Relaxed structures from a DFT study of O at the coincidence interface of Ru(0001) with O-terminated α-quartz SiO2(0001)

They can include metastable forms and reference structures, such as a clean host or a free molecule. Learned potentials proposed many of the starting structures, and made any amorphous part.

A periodic cell (O49Ru90Si20), relaxed in r2SCAN with the first 25 atoms held:
159
Lattice="9.4652 2.342 0 -6.7608 7.0261 0 0.3336 -0.0335 25.4261" pbc="T T T"
Si 2.09 1.326 21.896
Si 6.592 3.058 21.914
Si 3.557 6.033 21.892
Si -1.089 5.077 21.99
O 6.552 4.449 22.728
O 3.452 4.636 22.679
O 1.813 2.608 22.83
O -4.709 7.048 22.891
O 6.249 1.89 23.028
O -1.665 6.231 23.013
O 3.222 7.204 22.991
O -0.812 3.856 23.058
Ru -3.401 7.061 24.588
Ru -0.599 7.055 24.646
Ru 7.449 2.318 24.739
Ru -0.624 2.4 24.715
Ru 2.076 2.408 24.726
Ru 4.856 2.367 24.683
Ru -1.95 4.682 24.677
Ru 0.694 4.678 24.705
Ru 3.458 4.68 24.659
Ru 6.185 4.686 24.655
Ru 2.101 7.044 24.679
Ru -5.979 7.071 24.673
Ru 4.692 7.06 24.674
Ru 1.763 0.826 1.292
Ru -2.319 3.171 1.306
Ru 0.401 3.17 1.328
Ru 3.115 3.175 1.308
Ru 5.806 3.195 1.32
Ru 8.522 3.171 1.301
Ru -3.661 5.532 1.267
Ru -0.961 5.534 1.29
Ru 1.752 5.514 1.281
Ru 4.462 5.519 1.282
Ru -2.3 7.852 1.283
Ru 0.4 7.857 1.332
Ru 3.088 7.864 1.314
Ru 1.762 2.39 3.44
Ru 4.453 2.389 3.433
Ru -2.316 4.736 3.429
Ru 0.409 4.739 3.434
Ru 3.107 4.733 3.449
Ru 5.8 4.741 3.446
Ru -6.359 7.081 3.446
Ru -3.65 7.074 3.438
Ru -0.955 7.075 3.443
Ru 1.753 7.066 3.441
Ru 4.461 7.073 3.432
Ru -0.954 2.388 3.456
Ru 7.167 2.399 3.455
Ru 1.761 0.821 5.582
Ru -2.306 3.163 5.582
Ru 0.407 3.164 5.588
Ru 3.109 3.168 5.583
Ru 5.811 3.164 5.594
Ru 8.518 3.16 5.585
Ru -3.658 5.51 5.582
Ru -0.949 5.507 5.582
Ru 1.759 5.503 5.587
Ru 4.46 5.509 5.581
Ru -2.301 7.846 5.585
Ru 0.403 7.846 5.575
Ru 3.111 7.845 5.6
Ru -0.95 2.374 7.711
Ru 1.762 2.371 7.726
Ru 4.464 2.373 7.717
Ru 7.157 2.375 7.733
Ru -2.295 4.715 7.706
Ru 0.397 4.717 7.711
Ru 3.124 4.719 7.746
Ru 5.806 4.703 7.738
Ru 4.47 7.048 7.727
Ru -6.343 7.066 7.72
Ru -3.637 7.062 7.737
Ru -0.954 7.057 7.728
Ru 1.753 7.061 7.717
Ru -2.323 3.12 9.847
Ru 0.401 3.135 9.832
Ru 8.514 3.15 9.834
Ru 1.784 5.48 9.843
Ru 3.111 7.804 9.817
Ru 1.797 0.791 9.891
Ru 3.073 3.18 9.889
Ru 5.85 3.158 9.918
Ru -3.642 5.511 9.861
Ru -0.952 5.508 9.881
Ru 4.458 5.46 9.919
Ru -2.303 7.772 9.907
Ru 0.395 7.82 9.887
O 4.454 2.345 11.026
Ru 0.45 4.683 11.83
Ru -6.395 6.996 11.821
Ru -0.908 2.364 11.87
Ru 1.674 2.352 11.903
Ru 7.332 2.372 11.942
Ru -2.321 4.59 11.867
Ru 1.735 7.001 11.872
Ru 4.464 7.129 11.871
Ru 5.842 4.78 12.037
Ru -0.846 6.99 12.038
Ru 3.018 4.699 12.08
Ru -3.684 6.931 12.069
O 4.368 3.652 13.303
O -2.231 7.968 13.283
O -2.902 3.688 13.627
O 0.527 6.845 13.643
O 2.131 9.138 13.606
O 1.589 4.438 13.657
O -4.555 5.714 13.715
O -0.696 2.358 13.826
Si 4.582 2.304 14.228
Si -0.299 1.019 14.629
Si -3.742 4.644 14.641
Si 1.032 5.646 14.634
O 6.036 2.565 14.91
O 1.241 1.183 15.082
O 3.599 2.028 15.499
O -0.149 5.063 15.54
O 4.764 5.988 15.467
O -2.742 5.424 15.639
O 2.17 6.27 15.573
O 8.358 3.006 15.981
Si 2.226 1.623 16.272
Si 6.837 2.603 16.323
Si -1.433 4.991 16.495
Si 3.508 6.177 16.46
O -1.597 3.489 17.043
O -0.041 8.168 16.991
O 1.747 2.934 17.097
O 3.727 7.529 17.278
O 6.366 3.7 17.424
O -4.479 7.472 17.388
O 3.407 4.931 17.46
O -1.301 6.001 17.741
Si 2.401 3.916 18.202
Si 7.168 4.906 18.168
Si -5.262 6.352 18.271
Si -0.689 7.399 18.252
O 4.893 1.227 18.913
O 1.191 4.699 18.933
O 6.077 5.762 18.985
O 2.825 9.176 18.98
O -1.161 2.049 19.197
O 3.24 3.168 19.34
O -4.225 5.839 19.409
O 0.456 7.151 19.365
Si -0.412 0.898 20.05
Si 4.301 2.198 20.047
Si 1.15 5.87 20.05
Si -3.551 4.552 20.122
O 2.634 6.197 20.566
O 5.485 3.046 20.734
O 0.928 1.407 20.778
O -2.095 4.88 20.755
O 3.535 1.332 21.174
O 8.023 2.722 21.197
O 5.037 6.364 21.35
O 0.339 5.452 21.375

A periodic cell (O49Ru91Si20), relaxed in r2SCAN with the first 25 atoms held:
160
Lattice="9.4652 2.342 0 -6.7608 7.0261 0 0.3336 -0.0335 25.4261" pbc="T T T"
Si 2.09 1.326 21.896
Si 6.592 3.058 21.914
Si 3.557 6.033 21.892
Si -1.089 5.077 21.99
O 6.552 4.449 22.728
O 3.452 4.636 22.679
O 1.813 2.608 22.83
O -4.709 7.048 22.891
O 6.249 1.89 23.028
O -1.665 6.231 23.013
O 3.222 7.204 22.991
O -0.812 3.856 23.058
Ru -3.401 7.061 24.588
Ru -0.599 7.055 24.646
Ru 7.449 2.318 24.739
Ru -0.624 2.4 24.715
Ru 2.076 2.408 24.726
Ru 4.856 2.367 24.683
Ru -1.95 4.682 24.677
Ru 0.694 4.678 24.705
Ru 3.458 4.68 24.659
Ru 6.185 4.686 24.655
Ru 2.101 7.044 24.679
Ru -5.979 7.071 24.673
Ru 4.692 7.06 24.674
Ru 1.767 0.842 1.288
Ru -2.316 3.187 1.3
Ru 0.406 3.186 1.323
Ru 3.121 3.19 1.304
Ru 5.811 3.213 1.31
Ru 8.525 3.186 1.296
Ru -3.658 5.547 1.263
Ru 1.754 5.529 1.278
Ru 4.465 5.534 1.278
Ru -0.957 5.55 1.284
Ru -2.296 7.869 1.276
Ru 0.403 7.873 1.326
Ru 3.09 7.882 1.307
Ru 0.41 0.092 3.436
Ru -0.947 2.426 3.441
Ru 1.772 2.425 3.427
Ru 4.463 2.425 3.434
Ru 7.176 2.435 3.447
Ru -2.31 4.773 3.414
Ru 0.415 4.775 3.42
Ru 3.114 4.771 3.43
Ru 5.807 4.779 3.439
Ru -3.641 7.111 3.418
Ru -0.947 7.113 3.43
Ru 1.76 7.104 3.43
Ru 4.47 7.11 3.422
Ru 1.776 0.88 5.57
Ru -2.291 3.228 5.566
Ru 0.42 3.225 5.564
Ru 3.121 3.225 5.565
Ru 5.824 3.225 5.578
Ru 8.535 3.223 5.568
Ru -3.641 5.568 5.569
Ru -0.939 5.564 5.561
Ru 1.766 5.565 5.569
Ru 4.472 5.572 5.57
Ru -2.289 7.903 5.568
Ru 0.414 7.903 5.566
Ru 3.122 7.907 5.573
Ru 0.436 0.121 7.711
Ru -0.928 2.462 7.683
Ru 1.78 2.453 7.7
Ru 4.484 2.459 7.7
Ru 7.182 2.454 7.688
Ru -2.276 4.801 7.714
Ru 0.409 4.8 7.7
Ru 3.131 4.806 7.691
Ru 5.825 4.801 7.704
Ru -3.623 7.138 7.711
Ru -0.936 7.137 7.699
Ru 1.765 7.148 7.701
Ru 4.479 7.134 7.708
Ru 1.815 0.895 9.841
Ru -2.284 3.239 9.835
Ru 0.438 3.226 9.814
Ru 5.845 3.233 9.814
Ru 3.141 3.257 9.832
Ru 8.538 3.257 9.814
Ru -3.636 5.585 9.844
Ru 1.774 5.592 9.814
Ru 0.402 7.921 9.835
Ru 3.131 7.918 9.813
Ru -0.942 5.606 9.877
Ru 4.474 5.58 9.864
Ru -2.256 7.938 9.867
Ru 0.39 0.107 11.809
Ru 0.475 4.757 11.82
Ru 1.716 7.165 11.842
Ru -0.869 2.483 11.855
Ru 1.858 2.45 11.881
Ru 4.424 2.498 11.903
Ru 7.311 2.455 11.901
Ru -2.332 4.736 11.89
Ru 3.014 4.843 11.898
Ru 5.839 4.933 11.931
Ru -3.534 7.132 11.894
Ru 4.447 7.209 11.89
Ru -0.919 7.061 12.139
O 5.899 3.285 12.973
O 8.802 2.221 13.518
O -3.055 3.677 13.608
O 1.59 4.649 13.6
O 0.495 6.999 13.649
O 3.278 2.471 13.655
O -2.279 7.221 13.72
O -0.842 2.463 13.789
O -4.971 5.401 13.845
Si -0.551 1.104 14.601
Si 0.925 5.744 14.623
Si 4.129 1.511 14.668
Si -3.992 4.45 14.709
O 0.903 1.29 15.245
O 5.391 2.325 15.263
O -0.313 5.079 15.415
O 4.606 5.753 15.611
O -2.95 5.177 15.712
O 2.022 6.312 15.653
O 7.904 3.016 15.76
O 3.335 1.062 15.992
Si 6.522 2.512 16.387
Si -1.544 4.868 16.444
Si 1.822 1.046 16.531
Si 3.271 5.76 16.517
O -1.57 3.36 17.041
O 2.939 4.249 16.97
O -5.26 6.632 17.14
O -0.048 8.099 17.087
O 6.223 3.639 17.516
O 1.586 2.164 17.679
O -1.381 5.891 17.68
O 3.42 6.649 17.859
Si 2.269 3.513 18.244
Si 7.191 4.769 18.174
Si -0.736 7.243 18.264
Si 3.858 8.093 18.434
O 1.192 4.463 18.994
O -1.903 8.083 18.98
O -1.104 1.791 19.093
O 6.199 5.633 19.093
O 3.396 3.197 19.335
O 0.419 6.924 19.336
O 2.656 8.77 19.263
O -4.292 5.657 19.378
Si 1.171 5.699 20.044
Si -0.399 0.739 20.094
Si 4.35 2.136 20.055
Si -3.523 4.465 20.151
O 2.637 6.111 20.563
O 0.976 1.315 20.717
O 5.569 2.976 20.683
O -2.092 4.913 20.755
O 3.555 1.357 21.22
O 8.07 2.749 21.323
O 0.367 5.368 21.401
O 5.057 6.329 21.393

A slab (O49Ru91Si20), relaxed in r2SCAN with the first 25 atoms held:
160
Lattice="9.4652 2.342 0 -6.7608 7.0261 0 0 0 37.14" pbc="T T F"
Si 2.09 1.326 15.209
Si 6.592 3.058 15.228
Si 3.557 6.033 15.206
Si -1.089 5.077 15.303
O 6.552 4.449 16.041
O 3.452 4.636 15.992
O 1.813 2.608 16.143
O -4.709 7.048 16.205
O 6.249 1.89 16.342
O -1.665 6.231 16.326
O 3.222 7.204 16.305
O -0.812 3.856 16.372
Ru -3.401 7.061 17.901
Ru -0.624 2.4 18.028
Ru 2.076 2.408 18.04
Ru 4.856 2.367 17.996
Ru -1.95 4.682 17.99
Ru 0.694 4.678 18.018
Ru 3.458 4.68 17.973
Ru 6.185 4.686 17.969
Ru 2.101 7.044 17.993
Ru -5.979 7.071 17.987
Ru -0.599 7.055 17.959
Ru 4.692 7.06 17.988
Ru 7.449 2.318 18.052
O -1.026 1.628 6.491
O 3.568 2.667 6.598
O -4.175 4.887 6.567
O 0.578 6.06 6.554
O -0.003 7.234 7.494
O -1.49 2.72 7.585
O 3.1 3.802 7.642
O -4.782 6.007 7.558
Si -0.611 1.428 8.042
Si 4.045 2.576 8.142
Si -3.844 4.816 8.147
Si 0.9 6.047 8.139
O 0.888 1.578 8.553
O 5.557 2.835 8.572
O -2.417 5.199 8.745
O 2.344 6.385 8.726
O 8.149 2.68 8.991
O 4.933 6.064 9.119
O 3.421 1.504 9.174
O 0.187 5.011 9.151
Si 6.694 2.539 9.671
Si 1.921 1.338 9.762
Si -1.274 4.869 9.827
Si 3.468 5.971 9.801
O -0.183 8.072 10.272
O -1.435 3.368 10.398
O 3.211 4.48 10.374
O -4.975 6.908 10.441
O 1.65 2.446 10.913
O 6.557 3.592 10.895
O -1.414 5.908 11.065
O 3.396 6.969 11.068
Si 2.361 3.744 11.547
Si -2.199 2.537 11.559
Si -0.808 7.319 11.561
Si -5.544 6.022 11.673
O 1.246 4.708 12.205
O -1.98 8.204 12.213
O 6.138 5.782 12.269
O 2.643 9.063 12.37
O -1.114 2.092 12.665
O 3.36 3.321 12.73
O -4.344 5.784 12.746
O 0.354 7.097 12.667
Si 1.144 5.861 13.339
Si -0.417 0.859 13.432
Si 4.316 2.204 13.367
Si -3.562 4.538 13.432
O 2.6 6.241 13.905
O 0.984 1.333 14.049
O 5.572 2.991 13.991
O -2.13 4.923 14.084
O 3.551 1.376 14.518
O 8.068 2.718 14.623
O 5.039 6.295 14.644
O 0.336 5.393 14.655
Ru -0.611 0.801 20.036
Ru 2.095 0.801 20.028
Ru -1.986 3.145 20.041
Ru 3.449 3.147 20.046
Ru 6.14 3.17 20.049
Ru -3.328 5.504 20.004
Ru -0.628 5.506 20.025
Ru 2.084 5.487 20.019
Ru 4.795 5.492 20.019
Ru -1.967 7.826 20.02
Ru 3.419 7.839 20.049
Ru 0.735 3.144 20.063
Ru 0.732 7.832 20.069
Ru -0.623 2.37 22.18
Ru 2.094 2.369 22.174
Ru 4.784 2.37 22.177
Ru 7.498 2.38 22.192
Ru -1.986 4.716 22.161
Ru 0.738 4.718 22.168
Ru 3.438 4.715 22.171
Ru 6.129 4.724 22.182
Ru 2.084 7.049 22.175
Ru -6.029 7.063 22.178
Ru -3.319 7.058 22.164
Ru -0.623 7.056 22.165
Ru 4.791 7.053 22.166
Ru -0.615 0.811 24.322
Ru 2.088 0.808 24.323
Ru -1.971 3.156 24.323
Ru 0.733 3.154 24.32
Ru 3.436 3.155 24.321
Ru 6.14 3.153 24.314
Ru -3.328 5.498 24.316
Ru -0.623 5.494 24.31
Ru 2.085 5.496 24.318
Ru 4.787 5.501 24.322
Ru -1.974 7.834 24.324
Ru 0.733 7.836 24.322
Ru 3.439 7.837 24.323
Ru -0.619 2.374 26.441
Ru 0.731 4.716 26.443
Ru 3.437 4.717 26.443
Ru 6.14 4.716 26.449
Ru -0.62 7.055 26.437
Ru 2.089 2.375 26.457
Ru 4.79 2.372 26.451
Ru 7.494 2.373 26.454
Ru -1.973 4.713 26.454
Ru -6.029 7.061 26.46
Ru -3.32 7.057 26.459
Ru 2.083 7.061 26.454
Ru 4.787 7.055 26.459
Ru 6.141 3.155 28.538
Ru -0.63 0.807 28.606
Ru 2.086 0.809 28.585
Ru 3.443 3.144 28.601
Ru -1.984 3.155 28.601
Ru 0.743 3.159 28.582
Ru -3.327 5.497 28.587
Ru -0.621 5.486 28.582
Ru 2.075 5.502 28.581
Ru 4.798 5.489 28.607
Ru -1.969 7.849 28.609
Ru 0.738 7.848 28.602
Ru 3.439 7.84 28.587
Ru -0.566 2.415 30.623
Ru 2.109 2.358 30.643
Ru -1.997 4.705 30.641
Ru 0.731 4.713 30.634
Ru 3.373 4.743 30.625
Ru -0.613 6.991 30.624
Ru 4.791 7.025 30.642
Ru -6.059 7.071 30.641
Ru -3.297 7.078 30.641
Ru 2.092 7.09 30.641
Ru 4.708 2.325 30.703
Ru 7.577 2.331 30.702
Ru 6.139 4.808 30.701
O 6.141 3.154 31.798

A slab (O49Ru91Si20), relaxed in r2SCAN with the first 25 atoms held:
160
Lattice="9.4652 2.342 0 -6.7608 7.0261 0 0 0 37.14" pbc="T T F"
Si 2.09 1.326 15.209
Si 6.592 3.058 15.228
Si 3.557 6.033 15.206
Si -1.089 5.077 15.303
O 6.552 4.449 16.041
O 3.452 4.636 15.992
O 1.813 2.608 16.143
O -4.709 7.048 16.205
O 6.249 1.89 16.342
O -1.665 6.231 16.326
O 3.222 7.204 16.305
O -0.812 3.856 16.372
Ru -3.401 7.061 17.901
Ru -0.624 2.4 18.028
Ru 2.076 2.408 18.04
Ru 4.856 2.367 17.996
Ru -1.95 4.682 17.99
Ru 0.694 4.678 18.018
Ru 3.458 4.68 17.973
Ru 6.185 4.686 17.969
Ru 2.101 7.044 17.993
Ru -5.979 7.071 17.987
Ru -0.599 7.055 17.959
Ru 4.692 7.06 17.988
Ru 7.449 2.318 18.052
O -1.022 1.648 6.495
O 3.565 2.667 6.6
O -4.172 4.886 6.569
O 0.578 6.058 6.557
O -0.002 7.233 7.496
O -1.492 2.73 7.594
O 3.107 3.804 7.646
O -4.785 6.004 7.558
Si -0.611 1.437 8.045
Si 4.046 2.572 8.144
Si -3.844 4.817 8.149
Si 0.9 6.046 8.142
O 0.886 1.59 8.561
O 5.559 2.824 8.57
O 2.344 6.383 8.73
O -2.421 5.207 8.752
O 8.151 2.682 8.986
O 4.934 6.063 9.121
O 3.42 1.503 9.176
O 0.185 5.013 9.155
Si 6.698 2.538 9.67
Si 1.921 1.341 9.768
Si -1.276 4.875 9.832
Si 3.469 5.969 9.804
O -0.171 8.072 10.278
O -1.437 3.374 10.403
O 3.214 4.477 10.377
O -4.98 6.909 10.44
O 1.656 2.445 10.923
O 6.558 3.595 10.889
O -1.415 5.915 11.069
O 3.398 6.966 11.071
Si -2.2 2.538 11.56
Si 2.362 3.748 11.552
Si -0.809 7.326 11.565
Si -5.543 6.021 11.674
O 4.777 1.195 12.202
O 1.245 4.72 12.198
O 6.136 5.778 12.273
O 2.643 9.059 12.373
O -1.112 2.088 12.661
O 3.352 3.332 12.745
O -4.341 5.784 12.743
O 0.343 7.102 12.681
Si 1.142 5.865 13.341
Si -0.416 0.858 13.432
Si 4.313 2.21 13.368
Si -3.561 4.538 13.432
O 2.598 6.244 13.906
O 0.983 1.335 14.05
O 5.572 2.991 13.992
O -2.13 4.924 14.083
O 3.551 1.374 14.514
O 8.067 2.718 14.623
O 5.038 6.297 14.644
O 0.339 5.385 14.655
Ru -0.61 0.801 20.035
Ru 2.095 0.8 20.027
Ru -1.985 3.144 20.041
Ru 3.447 3.148 20.045
Ru -3.328 5.505 20.005
Ru -0.628 5.507 20.024
Ru 2.084 5.486 20.018
Ru 4.795 5.492 20.018
Ru -1.967 7.826 20.02
Ru 3.418 7.838 20.049
Ru 0.734 3.143 20.062
Ru 6.14 3.169 20.056
Ru 0.733 7.83 20.068
Ru -0.625 2.37 22.183
Ru 2.091 2.371 22.175
Ru 4.784 2.369 22.17
Ru 7.498 2.381 22.187
Ru -1.984 4.718 22.157
Ru 0.739 4.717 22.17
Ru 3.436 4.715 22.178
Ru 6.128 4.723 22.175
Ru 2.083 7.048 22.173
Ru -6.029 7.064 22.178
Ru -3.321 7.058 22.163
Ru -0.623 7.056 22.17
Ru 4.79 7.053 22.165
Ru -0.619 0.812 24.321
Ru 2.086 0.813 24.322
Ru -1.971 3.155 24.319
Ru 0.733 3.156 24.324
Ru 3.434 3.157 24.32
Ru 6.139 3.153 24.326
Ru -3.327 5.498 24.312
Ru -0.62 5.493 24.312
Ru 2.083 5.491 24.322
Ru 4.784 5.497 24.317
Ru -1.974 7.836 24.32
Ru 0.73 7.838 24.32
Ru 3.436 7.835 24.322
Ru 4.787 2.373 26.448
Ru -1.973 4.713 26.444
Ru 6.139 4.716 26.445
Ru -6.028 7.059 26.449
Ru -3.322 7.059 26.446
Ru -0.62 7.056 26.445
Ru 2.085 7.058 26.446
Ru 4.784 7.06 26.445
Ru -0.622 2.376 26.45
Ru 2.084 2.371 26.47
Ru 7.491 2.373 26.457
Ru 0.727 4.717 26.467
Ru 3.438 4.717 26.473
Ru -0.616 0.814 28.585
Ru 2.087 0.803 28.572
Ru 0.727 3.149 28.595
Ru -1.973 3.156 28.591
Ru 3.441 3.153 28.595
Ru 6.135 3.159 28.586
Ru -3.324 5.496 28.589
Ru -0.631 5.499 28.572
Ru 2.082 5.504 28.594
Ru 4.797 5.503 28.57
Ru -1.974 7.837 28.592
Ru 0.731 7.832 28.586
Ru 3.436 7.837 28.593
Ru -0.683 2.343 30.638
Ru 4.845 2.339 30.637
Ru 7.493 2.375 30.634
Ru -1.961 4.724 30.63
Ru 6.126 4.717 30.629
Ru -0.622 7.05 30.629
Ru 4.784 7.046 30.631
Ru -6.022 7.068 30.629
Ru -3.333 7.063 30.63
Ru 2.088 7.125 30.637
Ru 2.094 2.418 30.704
Ru 0.76 4.679 30.704
Ru 3.396 4.711 30.708
O 2.083 3.937 32.044

A slab (O49Ru91Si20), relaxed in r2SCAN with the first 25 atoms held:
160
Lattice="9.4652 2.342 0 -6.7608 7.0261 0 0 0 37.14" pbc="T T F"
Si 2.09 1.326 15.209
Si 6.592 3.058 15.228
Si 3.557 6.033 15.206
Si -1.089 5.077 15.303
O 6.552 4.449 16.041
O 3.452 4.636 15.992
O 1.813 2.608 16.143
O -4.709 7.048 16.205
O 6.249 1.89 16.342
O -1.665 6.231 16.326
O 3.222 7.204 16.305
O -0.812 3.856 16.372
Ru -3.401 7.061 17.901
Ru -0.624 2.4 18.028
Ru 2.076 2.408 18.04
Ru 4.856 2.367 17.996
Ru -1.95 4.682 17.99
Ru 0.694 4.678 18.018
Ru 3.458 4.68 17.973
Ru 6.185 4.686 17.969
Ru 2.101 7.044 17.993
Ru -5.979 7.071 17.987
Ru -0.599 7.055 17.959
Ru 4.692 7.06 17.988
Ru 7.449 2.318 18.052
O -4.674 5.322 6.184
O -1.068 1.686 6.531
O -3.738 4.219 6.471
O 3.578 2.653 6.592
O 0.581 6.058 6.561
O -4.745 5.927 7.531
O 0.006 7.241 7.497
O -1.526 2.751 7.648
O 3.106 3.801 7.619
Si -0.632 1.458 8.074
Si 4.043 2.578 8.142
Si -3.776 4.676 8.059
Si 0.9 6.051 8.147
O 0.875 1.603 8.559
O 5.553 2.833 8.578
O 2.353 6.379 8.721
O -2.435 5.189 8.76
O 8.144 2.684 9.001
O 4.939 6.031 9.101
O 3.409 1.508 9.167
O 0.181 5.022 9.16
Si 6.688 2.539 9.681
Si 1.913 1.345 9.765
Si -1.28 4.872 9.837
Si 3.48 5.962 9.796
O -0.183 8.07 10.277
O -1.43 3.368 10.408
O 3.208 4.472 10.369
O -4.988 6.91 10.428
O 1.649 2.446 10.922
O 6.551 3.595 10.899
O -1.424 5.913 11.071
O 3.414 6.962 11.059
Si -2.199 2.537 11.567
Si 2.36 3.747 11.551
Si -0.814 7.322 11.568
Si -5.54 6.02 11.667
O 4.776 1.19 12.208
O 1.245 4.718 12.199
O 6.139 5.782 12.272
O 2.644 9.055 12.367
O -1.111 2.084 12.664
O 3.358 3.331 12.735
O -4.338 5.788 12.736
O 0.347 7.099 12.674
Si 1.144 5.864 13.341
Si -0.415 0.85 13.432
Si 4.314 2.211 13.369
Si -3.561 4.543 13.432
O 2.6 6.242 13.903
O 0.985 1.328 14.046
O 5.573 2.994 13.989
O -2.128 4.926 14.08
O 3.551 1.377 14.514
O 8.066 2.712 14.62
O 5.037 6.301 14.641
O 0.338 5.388 14.654
Ru -0.61 0.801 20.035
Ru 2.095 0.8 20.028
Ru -1.986 3.145 20.041
Ru 3.448 3.147 20.046
Ru -3.328 5.505 20.004
Ru -0.628 5.506 20.025
Ru 2.084 5.486 20.018
Ru 4.794 5.492 20.019
Ru -1.967 7.825 20.02
Ru 3.419 7.838 20.049
Ru 0.734 3.143 20.063
Ru 6.14 3.169 20.056
Ru 0.732 7.831 20.069
Ru -0.624 2.37 22.184
Ru 2.092 2.37 22.173
Ru 4.784 2.37 22.17
Ru 7.498 2.381 22.185
Ru -1.984 4.717 22.159
Ru 0.738 4.718 22.168
Ru 3.438 4.715 22.175
Ru 6.129 4.724 22.175
Ru 2.083 7.047 22.173
Ru -6.029 7.063 22.178
Ru -3.32 7.057 22.165
Ru -0.624 7.057 22.17
Ru 4.79 7.054 22.166
Ru -0.618 0.812 24.319
Ru 2.087 0.809 24.323
Ru -1.971 3.155 24.319
Ru 0.731 3.155 24.322
Ru 3.437 3.155 24.319
Ru 6.139 3.153 24.324
Ru -3.326 5.498 24.316
Ru -0.622 5.494 24.313
Ru 2.084 5.495 24.32
Ru 4.787 5.499 24.319
Ru -1.973 7.836 24.32
Ru 0.731 7.838 24.319
Ru 3.437 7.836 24.322
Ru -0.621 2.374 26.456
Ru 2.084 2.374 26.453
Ru 4.789 2.373 26.453
Ru 7.493 2.372 26.456
Ru -1.972 4.716 26.451
Ru 0.73 4.716 26.451
Ru 3.437 4.716 26.457
Ru 6.141 4.717 26.45
Ru -6.028 7.058 26.455
Ru -3.324 7.057 26.453
Ru -0.62 7.057 26.451
Ru 2.085 7.058 26.451
Ru 4.788 7.058 26.453
Ru -0.619 0.812 28.589
Ru 2.085 0.813 28.59
Ru -1.972 3.155 28.589
Ru 0.734 3.155 28.59
Ru 3.437 3.154 28.589
Ru 6.141 3.156 28.59
Ru -3.323 5.496 28.591
Ru -0.62 5.496 28.59
Ru 2.084 5.497 28.588
Ru 4.79 5.496 28.588
Ru -1.971 7.838 28.591
Ru 0.733 7.838 28.589
Ru 3.437 7.838 28.591
Ru -0.621 2.376 30.637
Ru 2.084 2.376 30.638
Ru 4.789 2.375 30.637
Ru 7.494 2.375 30.637
Ru -1.97 4.718 30.636
Ru 0.733 4.714 30.637
Ru 3.437 4.718 30.638
Ru 6.141 4.715 30.637
Ru -6.029 7.059 30.637
Ru -3.323 7.058 30.636
Ru -0.621 7.06 30.636
Ru 2.088 7.06 30.636
Ru 4.787 7.059 30.637
